Relaxed structures: I4/mcm CuAl2(101) on P63mc AlN(10-10)

4 cells of CuAl2(101) on 6 of AlN(10-10), with [1-1-1] along [0001]; the film is strained by +2.2% and −1.5% in the plane and −0.4% along its normal. The learned potential PET-MAD placed the film on the substrate, for up to three pairs of terminations. DFT then relaxed up to 6 Å on each side of the interface, with the rest of the substrate held and the rest of the film rigid, and the same atoms of each slab alone.

The interface (140 Al, 28 Cu and 84 N atoms), relaxed in r2SCAN+rVV10:
252
Lattice="0 4.9718 0 -18.6094 0 0 0 0 44.8" pbc="T T F"
N -15.509 3.088 7.133
N -12.408 3.088 7.133
N -9.306 3.088 7.133
N -6.205 3.088 7.133
N -3.103 3.088 7.133
N -0.002 3.088 7.133
Al -15.511 4.838 7.329
Al -12.409 4.838 7.329
Al -9.308 4.838 7.329
Al -6.206 4.838 7.329
Al -3.104 4.838 7.329
Al -0.003 4.838 7.329
Al -17.059 2.504 7.899
Al -13.958 2.504 7.899
Al -10.856 2.504 7.899
Al -7.755 2.504 7.899
Al -4.653 2.504 7.899
Al -1.552 2.504 7.899
N -17.061 0.605 7.962
N -13.96 0.605 7.962
N -10.858 0.605 7.962
N -7.756 0.605 7.962
N -4.655 0.605 7.962
N -1.553 0.605 7.962
N -17.06 3.065 9.772
N -13.958 3.065 9.772
N -10.857 3.065 9.772
N -7.755 3.065 9.772
N -4.654 3.065 9.772
N -1.552 3.065 9.772
Al -17.06 4.949 9.808
Al -13.958 4.949 9.808
Al -10.857 4.949 9.808
Al -7.755 4.949 9.808
Al -4.654 4.949 9.808
Al -1.552 4.949 9.808
N -15.509 0.586 10.658
N -12.408 0.586 10.658
N -9.306 0.586 10.658
N -6.205 0.586 10.658
N -3.103 0.586 10.658
N -0.002 0.586 10.658
Al -15.509 2.49 10.654
Al -12.407 2.49 10.654
Al -9.306 2.49 10.654
Al -6.204 2.49 10.654
Al -3.103 2.49 10.654
Al -0.001 2.49 10.654
N -15.508 3.066 12.453
N -12.406 3.066 12.453
N -9.305 3.066 12.453
N -6.203 3.066 12.453
N -3.102 3.066 12.453
N 0 3.066 12.453
Al -15.508 4.963 12.453
Al -12.406 4.963 12.453
Al -9.305 4.963 12.453
Al -6.203 4.963 12.453
Al -3.102 4.963 12.453
Al 0 4.963 12.453
N -17.059 0.58 13.348
N -13.957 0.58 13.348
N -10.855 0.58 13.348
N -7.754 0.58 13.348
N -4.652 0.58 13.348
N -1.551 0.58 13.348
Al -17.059 2.478 13.348
Al -13.957 2.478 13.348
Al -10.855 2.478 13.348
Al -7.754 2.478 13.348
Al -4.652 2.478 13.348
Al -1.551 2.478 13.348
N -17.059 3.066 15.139
N -13.957 3.066 15.139
N -10.855 3.066 15.139
N -7.754 3.066 15.139
N -4.652 3.066 15.139
N -1.551 3.066 15.139
Al -17.059 4.963 15.139
Al -13.957 4.963 15.139
Al -10.855 4.963 15.139
Al -7.754 4.963 15.139
Al -4.652 4.963 15.139
Al -1.551 4.963 15.139
N -15.508 0.58 16.034
N -12.406 0.58 16.034
N -9.305 0.58 16.034
N -6.203 0.58 16.034
N -3.102 0.58 16.034
N 0 0.58 16.034
Al -15.508 2.478 16.034
Al -12.406 2.478 16.034
Al -9.305 2.478 16.034
Al -6.203 2.478 16.034
Al -3.102 2.478 16.034
Al 0 2.478 16.034
N -15.508 3.066 17.825
N -12.406 3.066 17.825
N -9.305 3.066 17.825
N -6.203 3.066 17.825
N -3.102 3.066 17.825
N 0 3.066 17.825
Al -15.508 4.963 17.825
Al -12.406 4.963 17.825
Al -9.305 4.963 17.825
Al -6.203 4.963 17.825
Al -3.102 4.963 17.825
Al 0 4.963 17.825
N -17.059 0.58 18.72
N -13.957 0.58 18.72
N -10.855 0.58 18.72
N -7.754 0.58 18.72
N -4.652 0.58 18.72
N -1.551 0.58 18.72
Al -17.059 2.478 18.72
Al -13.957 2.478 18.72
Al -10.855 2.478 18.72
Al -7.754 2.478 18.72
Al -4.652 2.478 18.72
Al -1.551 2.478 18.72
Al -13.954 0.014 20.511
Al -10.859 0.003 20.507
N -4.654 3.041 20.533
N -1.563 3.05 20.515
N -17.055 3.075 20.489
N -13.947 3.089 20.51
N -10.859 3.081 20.502
N -7.743 3.06 20.507
Al -4.651 4.945 20.533
Al -17.049 4.968 20.509
Al -7.75 4.957 20.514
Al -1.55 4.952 20.526
N -18.594 0.573 21.397
N -15.499 0.612 21.399
N -12.403 0.617 21.4
N -9.306 0.589 21.391
N -6.208 0.551 21.448
Al -3.1 2.439 21.433
Al -18.599 2.463 21.371
Al -15.509 2.503 21.381
Al -12.401 2.513 21.417
Al -9.306 2.48 21.374
Al -6.21 2.452 21.428
N -3.106 0.539 21.453
N -18.587 3.062 23.136
N -15.532 3.144 23.145
N -9.312 3.092 23.133
Al -9.336 0.002 23.178
Al -15.478 0.06 23.205
Al -12.416 0.07 23.196
N -6.221 3.014 23.239
N -12.386 3.151 23.22
Al -18.576 4.948 23.205
Al -6.234 4.911 23.248
N -3.097 2.989 23.258
Al -3.064 4.888 23.271
Al -1.49 2.38 24.046
N -1.501 0.535 24.057
N -17.016 0.621 24.098
N -10.872 0.631 24.073
N -7.804 0.593 24.109
N -13.933 0.742 24.063
Al -4.659 2.365 24.146
Al -17.051 2.511 24.096
Al -10.824 2.522 24.128
Al -7.82 2.495 24.113
Al -13.985 2.636 24.06
N -4.665 0.438 24.166
Al -16.815 0.04 25.928
Al -8.231 0.37 25.942
Al -11.025 4.935 25.864
Al -13.964 0.873 25.996
Al -4.757 4.727 25.962
Cu -0.843 0.496 26.053
Cu -9.582 3.037 26.227
Al -0.032 2.979 26.29
Cu -14.758 3.501 26.288
Cu -4.942 2.305 26.53
Al -2.559 2.025 26.95
Al -7.194 3.087 26.876
Al -11.4 1.801 27.719
Al -16.236 2.243 27.764
Al -6.581 0.644 27.963
Al -1.992 4.416 27.97
Cu -4.189 0.655 28.218
Cu -8.89 1.738 28.155
Cu -13.701 2.626 28.179
Cu -18.074 4.344 28.16
Al -9.6 4.248 28.445
Al -14.266 0.109 28.554
Al -0.245 1.725 28.601
Al -4.887 3.172 28.755
Al -11.964 4.104 29.707
Al -16.59 0.484 29.835
Al -2.618 1.845 29.805
Al -7.381 3.024 29.79
Cu -12.589 1.619 30.002
Cu -7.971 0.534 30.051
Cu -17.231 2.998 30.059
Cu -3.245 4.358 30.117
Al -10.12 1.819 30.404
Al -5.438 0.603 30.482
Al -14.718 3.025 30.462
Al -0.734 4.321 30.454
Al -14.178 0.494 31.588
Al -0.221 1.737 31.588
Al -4.874 2.98 31.588
Al -9.526 4.223 31.588
Cu -11.678 0.553 31.951
Cu -16.33 1.796 31.951
Cu -2.373 3.039 31.951
Cu -7.026 4.282 31.951
Al -3.042 0.553 32.278
Al -7.695 1.797 32.278
Al -12.347 3.039 32.278
Al -16.999 4.282 32.278
Al -5.455 0.541 33.483
Al -10.107 1.784 33.483
Al -14.76 3.027 33.483
Al -0.802 4.27 33.483
Cu -15.408 0.546 33.787
Cu -1.451 1.789 33.787
Cu -6.103 3.032 33.787
Cu -10.755 4.275 33.787
Al -12.913 0.599 34.176
Al -17.565 1.842 34.176
Al -3.608 3.085 34.176
Al -8.261 4.328 34.176
Al -3.058 0.544 35.272
Al -7.71 1.787 35.272
Al -12.363 3.03 35.272
Al -17.015 4.273 35.272
Cu -0.561 0.524 35.657
Cu -5.214 1.767 35.657
Cu -9.866 3.01 35.657
Cu -14.519 4.252 35.657
Al -10.465 0.493 36.008
Al -15.118 1.736 36.008
Al -1.161 2.979 36.008
Al -5.813 4.222 36.008
Al -12.944 0.431 37.226
Al -17.596 1.674 37.226
Al -3.639 2.917 37.226
Al -8.291 4.16 37.226
Cu -4.211 0.468 37.562
Cu -8.864 1.711 37.562
Cu -13.516 2.954 37.562
Cu -18.168 4.197 37.562
Al -1.867 0.03 37.761
Al -6.519 1.273 37.761
Al -11.172 2.516 37.761
Al -15.824 3.759 37.761

The strained slab of I4/mcm CuAl2(101) alone (56 Al and 28 Cu atoms), relaxed in r2SCAN+rVV10:
84
Lattice="0 4.9718 0 -18.6094 0 0 0 0 25.6" pbc="T T F"
Al -9.567 0.459 6.971
Al -14.219 1.702 6.971
Al -0.262 2.945 6.971
Al -4.914 4.188 6.971
Cu -0.472 0.471 7.22
Cu -5.124 1.714 7.22
Cu -9.777 2.957 7.22
Cu -14.429 4.2 7.22
Al -16.593 0.441 7.635
Al -2.636 1.684 7.635
Al -7.288 2.927 7.635
Al -11.94 4.17 7.635
Al -6.695 0.398 8.729
Al -11.348 1.641 8.729
Al -16 2.884 8.729
Al -2.043 4.127 8.729
Cu -4.189 0.406 9.114
Cu -8.841 1.649 9.114
Cu -13.494 2.892 9.114
Cu -18.146 4.135 9.114
Al -14.103 0.395 9.424
Al -0.146 1.638 9.424
Al -4.799 2.881 9.424
Al -9.451 4.124 9.424
Al -16.536 0.399 10.619
Al -2.579 1.642 10.619
Al -7.231 2.885 10.619
Al -11.883 4.128 10.619
Cu -7.885 0.406 10.96
Cu -12.538 1.649 10.96
Cu -17.19 2.892 10.96
Cu -3.233 4.135 10.96
Al -5.393 0.458 11.321
Al -10.045 1.701 11.321
Al -14.697 2.944 11.321
Al -0.74 4.187 11.321
Al -14.138 0.357 12.447
Al -0.181 1.601 12.447
Al -4.833 2.843 12.447
Al -9.486 4.086 12.447
Cu -11.638 0.416 12.81
Cu -16.29 1.659 12.81
Cu -2.333 2.902 12.81
Cu -6.985 4.145 12.81
Al -3.002 0.417 13.136
Al -7.654 1.66 13.136
Al -12.307 2.903 13.136
Al -16.959 4.146 13.136
Al -5.415 0.404 14.342
Al -10.067 1.647 14.342
Al -14.719 2.89 14.342
Al -0.762 4.133 14.342
Cu -15.367 0.409 14.646
Cu -1.41 1.652 14.646
Cu -6.062 2.895 14.646
Cu -10.715 4.138 14.646
Al -12.873 0.463 15.034
Al -17.525 1.706 15.034
Al -3.568 2.949 15.034
Al -8.22 4.191 15.034
Al -3.018 0.407 16.131
Al -7.67 1.65 16.131
Al -12.322 2.893 16.131
Al -16.975 4.136 16.131
Cu -0.521 0.387 16.515
Cu -5.174 1.63 16.515
Cu -9.826 2.873 16.515
Cu -14.478 4.116 16.515
Al -10.425 0.357 16.866
Al -15.077 1.599 16.866
Al -1.12 2.842 16.866
Al -5.773 4.085 16.866
Al -12.903 0.295 18.085
Al -17.556 1.538 18.085
Al -3.599 2.78 18.085
Al -8.251 4.024 18.085
Cu -4.171 0.331 18.421
Cu -8.823 1.574 18.421
Cu -13.476 2.817 18.421
Cu -18.128 4.06 18.421
Al -6.479 1.136 18.62
Al -11.131 2.379 18.62
Al -15.784 3.622 18.62
Al -1.827 4.865 18.62
